Relaxed structures from a DFT study of these cases:
- an O vacancy near the interface of amorphous SiO2 on amorphous InGaZnO4 (model 2)
- an O vacancy with added H and F near the interface of amorphous SiO2 on amorphous InGaZnO4 (model 2)

They can include metastable forms and reference structures, such as a clean host or a free molecule. Learned potentials proposed many of the starting structures, and made any amorphous part.

A periodic cell (FGa20HIn20O149Si35Zn20, charge +2), relaxed in r2SCAN:
246
Lattice="11 0 0 0 11 0 0 0 26.7144" pbc="T T T"
O 4.714 3.199 0.02
In 10.971 9.028 0.017
In 8.391 5.87 0.113
O 3.461 9.089 0.057
Zn 8.999 1.179 0.233
O 6.971 1.514 0.197
Zn 10.709 3.541 0.614
O 7.196 4.021 0.593
O 6.616 6.944 0.717
Zn 5.846 0.203 0.903
O 6.738 9.512 0.894
O 9.714 10.54 0.962
Ga 2.514 10.511 1.073
Zn 2.672 7.578 1.198
O 9.698 7.784 1.24
Zn 2.347 2.533 1.732
O 3.918 6.245 1.721
O 4.202 0.039 1.766
O 9.556 2.421 1.837
O 1.453 9.152 1.814
O 1.018 4.068 2.028
O 9.069 5.346 2.105
O 1.596 0.828 2.157
In 8.459 9.223 2.198
Zn 10.697 6.579 2.332
Zn 10.555 0.699 2.418
In 7.881 3.461 2.571
In 5.695 6.661 2.587
O 1.452 6.817 2.99
O 3.47 3.286 3.05
In 2.794 5.222 3.18
O 6.605 2.018 3.373
O 7.447 7.652 3.422
Ga 4.56 10.252 3.422
O 8.951 10.789 3.508
Ga 1.67 8.573 3.624
O 6.742 5.082 3.658
O 3.572 8.725 3.714
In 0.022 3.545 3.763
Ga 8.48 6.01 3.823
O 6.351 10.193 3.781
Zn 4.82 2.374 4.028
Zn 1.917 0.793 4.213
Ga 7.401 0.653 4.34
O 0.166 1.596 4.296
O 9.135 4.078 4.402
O 10.033 6.788 4.428
O 3.849 0.6 4.473
O 4.417 6.216 4.468
O 0.945 9.973 4.631
Zn 10.08 0.051 5.138
O 1.529 4.599 5.098
Zn 6.889 8.682 5.085
Ga 5.738 5.128 5.332
Ga 3.745 7.67 5.495
O 8.599 1.313 5.626
O 4.596 3.604 5.646
O 1.847 7.746 5.577
In 0.291 6.306 6.02
O 5.027 8.982 5.998
Ga 2.773 3.567 6.116
O 6.688 6.766 6.111
O 8.315 9.57 6.071
O 6.123 0.983 6.307
O 2.398 1.746 6.334
In 8.972 3.226 6.365
In 4.278 0.042 6.48
O 7.034 4.255 6.453
Ga 1.123 9.447 6.458
O 10.97 10.912 6.938
O 9.575 5.326 7.067
Zn 7.809 0.402 7.245
O 4.036 6.631 7.158
Zn 6.078 2.719 7.256
O 10.841 2.984 7.317
Ga 7.791 5.853 7.28
O 2.7 9.839 7.308
Ga 0.85 1.461 7.363
O 10.915 8.276 7.43
Zn 5.627 7.752 7.493
Ga 9.133 8.88 7.511
O 2.83 4.013 7.91
O 8.026 2.29 8.154
O 1.107 6.057 8.157
Ga 2.98 5.818 8.387
O 8.325 7.458 8.383
Zn 10.893 4.521 8.47
O 4.39 0.57 8.591
O 8.471 10.193 8.725
Zn 3.293 2.326 8.818
O 7.152 5.402 9.021
O 1.545 1.454 9.074
O 5.369 3.051 9.069
O 5.515 8.757 9.056
Ga 0.691 7.737 9.174
In 3.596 9.618 9.168
O 2.633 7.629 9.638
Ga 8.601 2.716 9.828
Ga 8.728 6.201 9.825
Ga 5.764 4.643 9.89
Zn 9.989 10.65 9.889
O 9.52 4.409 10.035
O 0.561 9.494 9.96
O 3.994 5.385 10.077
In 7.229 9.04 10.154
In 5.376 1.219 10.318
O 9.954 1.558 10.338
O 10.472 6.89 10.29
Ga 0.705 2.12 10.553
O 3.598 2.326 10.947
O 1.265 3.885 10.885
O 7.287 2.122 11.075
O 3.539 10.518 11.069
O 7.953 7.239 11.175
Ga 3.122 4.138 11.335
Ga 3.502 7.086 11.27
O 8.904 9.819 11.425
O 6.211 10.552 11.361
Zn 0.015 5.237 11.478
O 6.332 4.8 11.666
In 1.557 10.084 11.689
O 5.187 7.742 11.804
O 1.127 1.138 12.021
O 2.719 5.73 12.346
In 9.672 8.075 12.344
In 7.848 0.481 12.363
O 2.694 8.354 12.447
Zn 6.097 3.233 12.644
In 6.659 6.562 12.723
In 4.542 9.574 12.675
O 10.78 6.422 12.931
O 4.118 3.592 12.988
In 2.796 1.772 13.07
O 0.343 9.248 13.309
Zn 1.424 7.193 13.447
O 6.33 1.658 13.579
O 8.17 7.552 13.84
O 2.435 10.773 13.821
O 10.474 3.205 13.978
O 8.7 0.14 14.109
F 8.422 4.693 14.115
H 0.381 3.103 14.328
In 3.512 5.114 14.266
O 5.438 10.355 14.304
O 5.378 6.276 14.428
Si 1.15 10.054 14.528
O 2.156 3.115 14.677
Si 5.637 0.852 14.825
Si 9.405 3.792 15.029
O 4.149 1.563 15.091
O 0.1 0.032 15.244
O 2.255 6.514 15.173
Si 8.272 7.872 15.446
Si 9.514 10.666 15.379
O 1.635 8.979 15.625
O 9.327 9.065 15.619
O 8.361 2.75 15.658
Si 5.429 7.231 15.785
O 4.152 8.213 15.753
Si 3.168 2.634 15.851
O 6.732 8.151 15.883
Si 2.62 7.814 16.117
O 6.452 1.052 16.201
O 4.077 4.001 16.16
O 10.155 4.596 16.213
O 8.729 6.667 16.39
O 8.973 0.39 16.713
Si 7.907 1.585 16.7
O 5.277 6.185 17.009
O 2.453 2.09 17.139
Si 9.485 5.597 17.319
Si 4.801 4.724 17.482
O 2.497 7.599 17.692
O 6.022 3.832 17.952
O 7.899 2.164 18.199
O 8.432 4.787 18.22
O 0.454 0.856 18.33
O 10.539 6.303 18.298
Si 1.741 1.835 18.566
O 3.683 4.792 18.614
Si 7.444 3.619 18.716
O 1.262 3.23 19.218
Si 2.587 7.94 19.28
O 9.825 9.769 19.334
O 2.859 1.101 19.481
Si 10.738 0.103 19.585
O 3.034 9.461 19.553
Si 10.868 6.606 19.869
O 1.158 7.57 19.913
O 3.672 6.999 19.995
Si 3.81 5.405 20.128
O 7.336 3.651 20.311
O 9.82 1.173 20.396
Si 2.573 10.775 20.385
O 0.123 5.173 20.599
O 9.705 7.464 20.602
O 0.977 10.684 20.559
Si 1.228 3.981 20.662
O 5.27 5.163 20.697
Si 9.271 9.02 20.706
O 2.657 4.682 20.98
O 7.675 9.083 21.026
Si 6.426 4.349 21.457
O 0.988 2.832 21.775
O 3.257 10.949 21.818
Si 9.335 0.635 21.855
O 9.821 10.04 21.898
O 7.716 0.574 21.961
O 5.717 3.18 22.308
O 7.254 5.391 22.335
O 5.574 9.93 22.285
Si 7.169 10.05 22.256
O 9.998 1.573 22.983
Si 4.333 10.684 22.982
Si 0.444 2.283 23.192
O 9.571 5.002 23.429
O 8.701 7.403 23.37
O 4.893 1.049 23.645
Si 8.194 5.865 23.559
Si 5.247 2.616 23.721
O 7.766 9.748 23.74
O 1.352 1.23 24.05
O 3.878 3.348 24.249
O 0.466 3.511 24.226
O 3.676 9.801 24.16
O 0.899 6.027 24.294
Si 8.796 8.666 24.38
Si 10.741 4.91 24.511
O 6.42 2.914 24.811
O 3.218 7.279 24.825
O 10.251 9.145 24.813
O 7.519 5.643 24.981
Si 3.928 8.669 25.281
Si 2.017 6.361 25.411
O 5.533 8.443 25.395
Si 1.154 1.276 25.669
Si 3.407 3.522 25.777
O 8.099 8.201 25.804
O 2.671 4.944 25.98
O 10.206 4.929 26.067
O 10.741 1.86 26.205
O 2.34 2.341 26.308
O 1.453 10.807 26.272
Si 6.333 2.976 26.428
Si 6.656 8.29 26.52
O 1.276 7.165 26.607

A periodic cell (FGa20HIn20O149Si35Zn20, charge +2), relaxed in r2SCAN:
246
Lattice="11 0 0 0 11 0 0 0 26.7144" pbc="T T T"
O 4.727 3.192 0.013
In 10.979 9.022 0.022
In 8.416 5.883 0.14
O 3.463 9.082 0.052
Zn 9.009 1.167 0.238
O 6.984 1.515 0.207
Zn 10.711 3.531 0.611
O 7.204 4.027 0.601
O 6.635 6.96 0.723
Zn 5.858 0.22 0.944
O 6.738 9.521 0.904
O 9.723 10.528 0.973
Ga 2.52 10.505 1.075
Zn 2.673 7.569 1.192
O 9.693 7.765 1.229
Zn 2.345 2.523 1.729
O 3.923 6.241 1.718
O 4.203 0.026 1.776
O 9.556 2.414 1.834
O 1.452 9.143 1.806
O 1.02 4.058 2.022
O 9.081 5.334 2.116
O 1.599 0.82 2.156
In 8.455 9.211 2.203
Zn 10.693 6.573 2.344
Zn 10.553 0.689 2.426
In 7.875 3.442 2.575
In 5.697 6.661 2.586
O 3.477 3.282 3.035
O 1.453 6.809 2.979
In 2.794 5.215 3.176
O 6.592 1.994 3.361
O 7.449 7.641 3.43
Ga 4.547 10.233 3.433
O 8.927 10.773 3.515
O 6.733 5.071 3.646
Ga 1.662 8.563 3.62
O 3.559 8.709 3.72
In 0.013 3.537 3.752
Ga 8.477 5.995 3.829
O 6.336 10.169 3.793
Zn 4.809 2.356 4.023
Zn 1.906 0.784 4.222
O 0.152 1.585 4.279
Ga 7.369 0.638 4.367
O 9.126 4.066 4.394
O 10.031 6.779 4.432
O 3.838 0.587 4.479
O 4.4 6.203 4.474
O 0.934 9.96 4.624
Zn 10.065 0.041 5.127
O 1.515 4.59 5.085
Zn 6.878 8.67 5.102
Ga 5.726 5.108 5.316
Ga 3.724 7.652 5.51
O 8.595 1.304 5.621
O 4.581 3.587 5.638
O 1.823 7.731 5.577
In 0.285 6.288 6.029
O 5.006 8.963 6.009
Ga 2.754 3.552 6.103
O 6.661 6.756 6.093
O 8.287 9.575 6.111
O 6.123 0.963 6.272
O 2.361 1.734 6.32
In 8.958 3.212 6.356
O 7.03 4.245 6.426
In 4.273 0.025 6.484
Ga 1.107 9.431 6.454
O 10.941 10.891 6.923
O 9.56 5.316 7.043
Zn 6.069 2.705 7.235
O 3.986 6.632 7.184
Zn 7.805 0.393 7.252
O 10.828 2.975 7.305
Ga 7.777 5.852 7.254
O 2.677 9.827 7.305
Ga 0.817 1.441 7.359
Zn 5.605 7.712 7.498
O 10.917 8.276 7.467
Ga 9.139 8.891 7.537
O 2.799 4.004 7.89
O 8.01 2.269 8.135
O 1.078 6.036 8.202
Ga 2.957 5.788 8.423
O 8.329 7.448 8.358
Zn 10.837 4.511 8.457
O 4.372 0.557 8.573
Zn 3.244 2.338 8.803
O 8.461 10.181 8.775
O 5.412 3.064 9.032
O 7.075 5.454 8.975
O 1.505 1.39 9.07
O 5.485 8.729 9.052
Ga 0.652 7.725 9.214
In 3.578 9.601 9.158
O 2.57 7.65 9.692
Ga 8.537 2.706 9.823
Ga 8.653 6.188 9.81
Ga 5.719 4.653 9.881
O 9.455 4.406 10.004
Zn 9.93 10.67 9.994
O 3.954 5.389 10.112
In 7.181 9.053 10.142
O 0.42 9.426 10.113
In 5.273 1.268 10.326
O 9.915 1.585 10.298
O 10.415 6.857 10.311
Ga 0.696 2.079 10.542
O 3.543 2.373 10.781
O 1.208 3.797 11.046
O 3.458 10.467 11.049
O 7.24 2.086 11.09
O 7.914 7.279 11.146
Ga 3.444 7.052 11.3
O 6.112 10.55 11.326
Zn 10.977 5.212 11.438
Ga 3.109 4.02 11.46
O 6.501 4.784 11.587
O 8.81 9.844 11.555
O 5.128 7.728 11.814
In 1.543 10.044 11.759
O 0.85 1.01 12.023
In 9.668 8.016 12.286
In 7.693 0.436 12.391
O 2.646 5.709 12.376
Zn 6.125 3.221 12.611
O 2.664 8.341 12.556
In 4.511 9.595 12.646
In 6.616 6.538 12.671
O 4.291 3.736 12.93
O 10.746 6.361 12.933
O 0.251 9.164 13.396
Zn 1.42 7.039 13.469
O 6.457 1.686 13.678
O 8.15 7.49 13.815
In 1.183 1.714 13.884
F 8.626 4.546 14.041
O 2.238 10.804 13.957
O 8.985 0.466 14.107
H 9.471 1.391 14.085
O 10.31 2.595 14.227
O 5.546 10.354 14.224
In 3.594 5.089 14.257
O 5.42 6.292 14.444
Si 1.102 9.858 14.611
Si 5.665 0.834 14.845
O 2.272 3.192 14.765
Si 9.427 3.631 15.089
O 4.238 1.501 15.228
O 2.308 6.425 15.219
Si 8.258 7.829 15.401
O 0.138 10.96 15.361
O 9.172 9.161 15.496
Si 9.534 10.706 15.484
O 1.564 8.826 15.732
O 8.237 2.828 15.824
Si 5.434 7.237 15.795
O 4.147 8.215 15.756
Si 3.306 2.62 15.883
O 6.758 8.121 15.925
O 6.517 0.901 16.231
O 4.193 3.988 16.194
O 10.23 4.532 16.162
Si 2.651 7.718 16.165
O 8.874 6.692 16.339
O 9.018 0.471 16.775
Si 7.854 1.595 16.811
O 5.279 6.214 17.037
O 2.479 2.089 17.123
Si 9.575 5.563 17.261
Si 4.837 4.749 17.522
O 2.584 7.522 17.742
O 6.07 3.9 18.034
O 8.516 4.75 18.158
O 0.499 0.833 18.316
O 7.836 2.137 18.316
O 10.62 6.261 18.259
Si 1.787 1.819 18.555
O 3.698 4.801 18.635
Si 7.497 3.656 18.762
O 1.294 3.204 19.217
Si 2.627 7.912 19.321
O 9.861 9.757 19.306
O 2.903 1.078 19.465
Si 10.782 0.085 19.577
O 3.077 9.437 19.565
Si 10.901 6.582 19.841
O 1.174 7.567 19.911
O 3.683 6.977 20.083
Si 3.827 5.38 20.163
O 9.861 1.158 20.376
O 7.448 3.754 20.355
Si 2.615 10.762 20.383
O 9.714 7.438 20.543
O 1.018 10.665 20.549
O 0.151 5.154 20.582
Si 1.246 3.953 20.662
O 5.291 5.13 20.71
Si 9.293 8.999 20.674
O 2.676 4.638 21.002
O 7.699 9.061 20.998
Si 6.469 4.375 21.491
Si 9.356 0.615 21.828
O 0.986 2.805 21.768
O 3.29 10.955 21.816
O 7.736 0.555 21.903
O 9.846 10.019 21.863
Si 7.189 10.036 22.224
O 5.791 3.17 22.315
O 5.595 9.912 22.263
O 7.23 5.45 22.383
O 10.002 1.546 22.969
Si 4.368 10.677 22.978
Si 0.443 2.264 23.188
O 9.565 5.006 23.434
O 8.739 7.422 23.383
O 4.949 1.038 23.633
Si 8.208 5.896 23.588
Si 5.292 2.607 23.722
O 7.792 9.764 23.71
O 1.356 1.22 24.047
O 3.912 3.328 24.237
O 0.455 3.5 24.211
O 3.703 9.802 24.154
O 0.907 6.014 24.283
Si 8.815 8.694 24.383
Si 10.742 4.903 24.509
O 6.453 2.917 24.819
O 3.222 7.282 24.809
O 10.267 9.179 24.817
O 7.542 5.682 25.012
Si 3.937 8.666 25.278
Si 2.027 6.355 25.397
O 5.541 8.438 25.395
Si 1.164 1.268 25.668
Si 3.425 3.513 25.763
O 8.107 8.25 25.802
O 2.693 4.937 25.953
O 10.216 4.921 26.065
O 10.749 1.851 26.202
O 2.352 2.338 26.294
O 1.466 10.802 26.269
Si 6.35 2.977 26.436
Si 6.665 8.305 26.523
O 1.284 7.155 26.594

A periodic cell (FGa20HIn20O149Si35Zn20, charge +2), relaxed in r2SCAN:
246
Lattice="11 0 0 0 11 0 0 0 26.7144" pbc="T T T"
In 10.996 9.026 0.038
In 8.412 5.866 0.127
O 3.48 9.082 0.078
Zn 9.032 1.168 0.233
O 7 1.5 0.187
Zn 10.724 3.537 0.615
O 7.235 4.006 0.58
O 6.649 6.948 0.735
Zn 5.871 0.214 0.94
O 6.748 9.512 0.919
O 9.737 10.534 0.984
Ga 2.534 10.513 1.082
Zn 2.678 7.566 1.202
O 9.714 7.772 1.25
Zn 2.368 2.541 1.71
O 3.929 6.24 1.73
O 4.218 0.038 1.786
O 9.567 2.417 1.842
O 1.462 9.154 1.817
O 1.027 4.062 2.032
O 9.074 5.334 2.124
O 1.614 0.84 2.157
In 8.472 9.208 2.212
Zn 10.568 0.696 2.429
Zn 10.696 6.564 2.36
In 7.881 3.445 2.576
In 5.703 6.655 2.598
O 3.502 3.292 3.02
O 1.46 6.812 2.984
In 2.802 5.217 3.196
O 6.6 2 3.376
O 7.451 7.64 3.445
Ga 4.553 10.246 3.443
O 8.947 10.776 3.524
Ga 1.667 8.563 3.633
O 6.736 5.065 3.665
O 3.563 8.721 3.736
In 0.019 3.54 3.762
Ga 8.476 5.989 3.845
O 6.341 10.182 3.808
Zn 4.812 2.366 4.04
Zn 1.912 0.779 4.215
O 0.165 1.589 4.301
Ga 7.398 0.639 4.352
O 9.131 4.056 4.419
O 10.033 6.758 4.449
O 3.837 0.597 4.494
O 4.407 6.208 4.483
O 0.936 9.961 4.636
Zn 10.076 0.049 5.149
O 1.516 4.584 5.111
Zn 6.87 8.665 5.104
Ga 5.726 5.106 5.34
Ga 3.725 7.653 5.522
O 8.586 1.297 5.645
O 1.825 7.724 5.588
O 4.569 3.596 5.654
O 5.015 8.96 6.019
Ga 2.753 3.561 6.145
In 0.268 6.284 6.064
O 6.663 6.725 6.125
O 8.28 9.556 6.107
O 6.105 0.964 6.341
O 2.385 1.739 6.379
In 8.971 3.208 6.389
In 4.259 0.023 6.502
O 7.021 4.218 6.459
Ga 1.097 9.427 6.468
O 10.955 10.902 6.945
O 9.558 5.297 7.114
O 4.002 6.624 7.19
Zn 7.796 0.368 7.262
Zn 6.075 2.694 7.29
Ga 7.763 5.811 7.307
O 2.682 9.805 7.313
Ga 0.826 1.448 7.392
O 10.822 2.975 7.378
O 10.88 8.252 7.427
Zn 5.619 7.726 7.508
Ga 9.09 8.831 7.537
O 2.788 4.012 7.939
O 8.023 2.263 8.177
O 1.065 6.044 8.217
Ga 2.947 5.817 8.428
O 8.252 7.415 8.38
O 4.343 0.537 8.611
Zn 10.866 4.504 8.562
Zn 3.254 2.31 8.822
O 8.445 10.149 8.763
O 1.506 1.43 9.109
O 5.322 3.028 9.082
O 7.173 5.304 9.052
O 5.485 8.716 9.08
Ga 0.649 7.727 9.197
In 3.571 9.576 9.18
O 2.605 7.607 9.676
Ga 8.58 2.719 9.848
Ga 5.737 4.616 9.916
Ga 8.723 6.18 9.857
O 0.569 9.522 9.913
Zn 9.961 10.625 9.908
O 9.519 4.387 10.147
O 3.954 5.354 10.108
In 7.182 9.018 10.194
In 5.314 1.192 10.335
O 10.347 7.061 10.302
O 9.901 1.529 10.416
Ga 0.684 2.037 10.614
O 3.528 2.279 10.946
O 7.232 2.136 11.069
O 1.197 3.768 11.105
O 3.533 10.448 11.102
O 7.885 7.217 11.172
Ga 3.487 7.05 11.306
Ga 3.076 4.088 11.371
O 6.187 10.552 11.382
O 8.882 9.826 11.493
O 6.285 4.794 11.687
In 1.546 10.002 11.667
O 5.145 7.75 11.871
O 1.085 1.027 12.082
Zn 10.7 4.631 12.081
In 7.844 0.492 12.305
In 9.702 7.997 12.253
O 2.758 5.67 12.404
O 2.62 8.275 12.485
Zn 6.114 3.192 12.639
In 6.648 6.556 12.746
In 4.478 9.553 12.782
O 4.148 3.493 12.99
O 10.714 6.331 12.975
In 2.737 1.739 13.096
O 0.305 9.274 13.305
Zn 1.41 6.994 13.425
O 9.945 3.437 13.531
O 6.445 1.618 13.608
H 9.681 1.8 13.699
O 9.297 0.865 13.827
O 8.139 7.729 13.769
O 2.554 10.672 13.828
F 8.047 5.09 14.078
In 3.558 5.018 14.287
O 5.566 10.334 14.331
O 5.39 6.235 14.446
Si 1.229 9.963 14.491
O 2.228 3.05 14.709
Si 9.157 4.092 14.756
Si 5.726 0.835 14.863
Si 9.703 0.054 15.244
O 4.251 1.517 15.163
O 2.285 6.411 15.193
O 8.922 9.653 15.239
O 0.304 0.036 15.264
Si 8.242 8.18 15.325
O 8.143 3.065 15.488
O 1.601 8.86 15.594
O 4.139 8.201 15.678
Si 5.42 7.218 15.771
Si 3.23 2.577 15.881
O 9.965 4.889 15.911
O 6.726 8.128 15.896
Si 2.633 7.737 16.094
O 6.617 1.075 16.204
O 4.102 3.972 16.194
O 9.09 7.256 16.331
O 9.228 0.903 16.501
Si 7.968 1.897 16.6
O 5.217 6.216 17.023
Si 9.472 5.888 17.116
O 2.527 2.03 17.173
Si 4.757 4.753 17.506
O 2.558 7.576 17.678
O 8.239 5.183 17.906
O 5.987 3.89 18.006
O 8.068 2.506 18.082
O 10.582 6.247 18.22
O 0.502 0.812 18.338
Si 1.78 1.803 18.583
Si 7.491 3.922 18.608
O 3.637 4.814 18.634
O 1.284 3.203 19.209
Si 2.595 7.928 19.265
O 9.833 9.759 19.307
O 2.878 1.087 19.534
O 3.04 9.45 19.537
Si 10.767 0.076 19.589
Si 10.87 6.579 19.794
O 1.144 7.564 19.851
O 3.651 6.998 20.037
O 7.491 3.97 20.212
Si 3.789 5.404 20.156
O 9.842 1.15 20.384
Si 2.586 10.745 20.405
O 0.121 5.157 20.544
O 9.693 7.432 20.518
Si 1.221 3.962 20.647
O 0.989 10.645 20.576
O 5.253 5.16 20.709
Si 9.274 8.99 20.673
O 2.642 4.665 21.003
O 7.683 9.046 21.012
Si 6.507 4.456 21.421
Si 9.346 0.605 21.837
O 0.959 2.82 21.76
O 3.265 10.893 21.84
O 7.726 0.544 21.918
O 9.828 10.005 21.869
Si 7.185 10.023 22.24
O 5.911 3.21 22.263
O 7.252 5.524 22.339
O 5.591 9.891 22.282
O 9.998 1.536 22.976
Si 4.378 10.69 22.98
Si 0.434 2.268 23.182
O 9.565 5.008 23.429
O 8.785 7.436 23.398
O 4.974 1.085 23.538
Si 8.219 5.918 23.571
Si 5.357 2.642 23.657
O 7.787 9.757 23.729
O 1.361 1.23 24.036
O 3.979 3.368 24.19
O 0.451 3.502 24.208
O 3.747 9.873 24.219
O 0.908 6.021 24.283
Si 8.829 8.706 24.401
Si 10.744 4.909 24.504
O 6.502 2.905 24.786
O 3.211 7.33 24.791
O 10.271 9.214 24.842
O 7.537 5.693 24.989
Si 3.951 8.689 25.297
Si 2.041 6.372 25.383
O 5.549 8.425 25.414
Si 1.191 1.283 25.659
Si 3.468 3.53 25.714
O 8.121 8.242 25.817
O 2.736 4.957 25.911
O 10.218 4.924 26.064
O 10.779 1.859 26.214
O 2.386 2.361 26.259
O 1.497 10.82 26.27
Si 6.38 2.965 26.402
Si 6.678 8.295 26.536
O 1.3 7.154 26.595
O 4.761 3.197 26.686

A periodic cell (FGa20HIn20O149Si35Zn20, charge +1, net moment 1 μB), relaxed in r2SCAN:
246
Lattice="11 0 0 0 11 0 0 0 26.7144" pbc="T T T"
O 4.709 3.199 0.011
In 10.964 9.031 0.029
In 8.387 5.876 0.125
O 3.452 9.09 0.052
Zn 8.992 1.177 0.234
O 6.962 1.513 0.18
Zn 10.693 3.541 0.624
O 7.188 4.023 0.589
O 6.608 6.952 0.713
Zn 5.851 0.217 0.934
O 6.739 9.523 0.89
O 9.711 10.54 0.964
Ga 2.507 10.517 1.077
Zn 2.661 7.579 1.204
O 9.684 7.783 1.238
Zn 2.327 2.534 1.746
O 3.917 6.247 1.707
O 4.196 0.037 1.764
O 9.527 2.413 1.809
O 1.441 9.156 1.807
O 1.001 4.063 2.032
O 9.062 5.342 2.1
O 1.59 0.828 2.155
In 8.45 9.23 2.213
Zn 10.684 6.584 2.345
Zn 10.539 0.711 2.431
In 7.872 3.454 2.577
In 5.687 6.665 2.59
O 3.487 3.301 3.016
O 1.454 6.823 2.963
In 2.796 5.229 3.179
O 6.591 2.006 3.36
O 7.446 7.648 3.419
Ga 4.554 10.248 3.422
O 8.93 10.802 3.509
Ga 1.663 8.575 3.624
O 6.732 5.079 3.651
O 3.566 8.722 3.695
In 0.03 3.567 3.796
Ga 8.472 6.002 3.825
O 6.347 10.187 3.767
Zn 4.809 2.376 4.022
Zn 1.907 0.801 4.234
O 0.147 1.6 4.268
Ga 7.369 0.658 4.377
O 9.121 4.078 4.394
O 10.036 6.777 4.411
O 3.847 0.601 4.468
O 4.413 6.22 4.457
O 0.934 9.98 4.62
Zn 10.064 0.05 5.136
O 1.536 4.614 5.083
Zn 6.887 8.68 5.088
Ga 5.73 5.129 5.332
Ga 3.738 7.67 5.492
O 8.605 1.326 5.628
O 4.587 3.605 5.631
O 1.841 7.752 5.553
In 0.281 6.319 6.032
O 5.026 8.98 5.981
Ga 2.768 3.574 6.115
O 6.679 6.768 6.101
O 8.322 9.574 6.056
O 6.141 0.977 6.265
O 2.368 1.755 6.287
In 8.966 3.238 6.372
O 7.024 4.257 6.448
In 4.29 0.036 6.475
Ga 1.117 9.458 6.451
O 10.966 10.922 6.928
O 9.564 5.33 7.057
O 4.03 6.63 7.142
Zn 7.823 0.419 7.258
Zn 6.08 2.712 7.259
O 10.849 3.003 7.293
Ga 7.781 5.86 7.279
O 2.702 9.837 7.286
Ga 0.844 1.472 7.356
O 10.912 8.279 7.413
Zn 5.615 7.754 7.496
Ga 9.13 8.887 7.507
O 2.831 4.021 7.902
O 1.099 6.06 8.143
O 8.024 2.299 8.154
Ga 2.977 5.828 8.389
O 8.322 7.465 8.372
Zn 10.889 4.522 8.476
O 4.393 0.58 8.569
O 8.476 10.201 8.719
Zn 3.303 2.34 8.819
O 7.142 5.418 9.016
O 5.507 8.775 9.047
O 1.553 1.461 9.056
O 5.375 3.051 9.064
Ga 0.691 7.743 9.17
In 3.578 9.632 9.166
O 2.63 7.619 9.624
Ga 8.595 2.721 9.838
Ga 8.72 6.212 9.823
Ga 5.765 4.643 9.892
O 0.577 9.503 9.943
Zn 9.997 10.655 9.89
O 9.511 4.42 10.028
O 3.996 5.392 10.073
In 7.225 9.052 10.153
In 5.362 1.212 10.329
O 9.962 1.568 10.312
O 10.467 6.902 10.285
Ga 0.713 2.123 10.541
O 3.579 2.343 10.926
O 1.254 3.897 10.865
O 7.296 2.122 11.093
O 3.54 10.543 11.069
O 7.953 7.253 11.176
Ga 3.114 4.147 11.326
Ga 3.504 7.092 11.262
O 8.923 9.83 11.429
O 6.22 10.546 11.381
Zn 0.006 5.244 11.464
O 6.351 4.798 11.664
In 1.554 10.086 11.692
O 5.186 7.741 11.804
O 1.117 1.137 12.014
O 2.717 5.737 12.344
In 9.673 8.075 12.343
In 7.862 0.478 12.38
O 2.697 8.364 12.438
Zn 6.105 3.215 12.63
In 6.657 6.562 12.717
In 4.561 9.588 12.663
O 10.78 6.417 12.93
In 2.81 1.764 13.045
O 4.133 3.593 12.978
O 0.349 9.236 13.329
Zn 1.428 7.194 13.428
O 6.37 1.665 13.618
O 2.422 10.784 13.84
O 8.179 7.535 13.853
O 10.497 3.155 14.014
O 8.666 0.068 14.147
F 8.451 4.658 14.15
H 0.414 3.078 14.346
In 3.521 5.117 14.252
O 5.437 10.353 14.321
O 5.382 6.283 14.44
Si 1.148 10.054 14.542
O 2.173 3.118 14.674
Si 5.653 0.847 14.838
O 4.17 1.562 15.112
Si 9.432 3.756 15.056
O 2.263 6.523 15.169
O 0.084 0.015 15.266
Si 9.506 10.624 15.409
Si 8.278 7.844 15.456
O 8.393 2.717 15.7
O 1.645 8.993 15.653
O 9.346 9.021 15.666
Si 3.183 2.634 15.843
Si 5.437 7.231 15.797
O 4.161 8.214 15.789
O 6.744 8.145 15.903
Si 2.624 7.815 16.119
O 6.457 1.036 16.229
O 4.091 4.002 16.164
O 10.181 4.571 16.237
O 8.713 6.623 16.398
O 8.968 0.347 16.749
Si 7.913 1.553 16.726
O 5.294 6.183 17.025
O 2.458 2.1 17.135
Si 9.494 5.574 17.326
Si 4.815 4.719 17.48
O 2.489 7.581 17.695
O 6.038 3.829 17.959
O 7.896 2.137 18.227
O 8.461 4.755 18.246
O 0.459 0.859 18.326
O 10.539 6.304 18.303
Si 1.749 1.838 18.556
O 3.698 4.783 18.618
Si 7.452 3.6 18.727
O 1.267 3.23 19.218
Si 2.586 7.935 19.276
O 9.832 9.767 19.335
O 2.863 1.099 19.475
O 3.035 9.457 19.547
Si 10.743 0.104 19.578
Si 10.872 6.606 19.87
O 1.159 7.572 19.921
O 3.672 6.997 19.998
Si 3.818 5.404 20.125
O 7.335 3.642 20.323
O 9.825 1.173 20.392
Si 2.577 10.774 20.377
O 0.131 5.173 20.602
O 9.709 7.464 20.607
O 0.981 10.684 20.555
Si 1.235 3.98 20.661
O 5.277 5.172 20.701
Si 9.277 9.021 20.706
O 2.665 4.679 20.979
O 7.681 9.085 21.024
Si 6.426 4.348 21.462
O 0.993 2.83 21.772
O 3.263 10.947 21.809
Si 9.339 0.638 21.85
O 9.826 10.043 21.897
O 7.72 0.577 21.953
O 5.704 3.183 22.306
O 7.253 5.386 22.343
O 5.579 9.933 22.282
Si 7.173 10.053 22.254
O 9.999 1.579 22.976
Si 4.334 10.683 22.979
Si 0.446 2.286 23.19
O 9.574 5.009 23.427
O 8.694 7.408 23.368
O 4.892 1.049 23.64
Si 8.195 5.868 23.564
Si 5.239 2.619 23.722
O 7.772 9.756 23.736
O 1.35 1.232 24.046
O 3.867 3.346 24.245
O 0.468 3.517 24.217
O 3.675 9.798 24.152
O 0.9 6.03 24.288
Si 8.795 8.668 24.383
Si 10.741 4.914 24.513
O 6.414 2.923 24.804
O 3.219 7.281 24.817
O 10.252 9.14 24.815
O 7.524 5.647 24.986
Si 3.925 8.671 25.282
Si 2.016 6.366 25.408
O 5.53 8.451 25.392
Si 1.148 1.278 25.669
Si 3.399 3.523 25.777
O 8.092 8.208 25.799
O 2.669 4.947 25.972
O 10.204 4.929 26.064
O 10.733 1.863 26.19
O 2.332 2.345 26.302
O 1.452 10.81 26.266
Si 6.328 2.979 26.424
Si 6.652 8.3 26.522
O 1.273 7.171 26.598
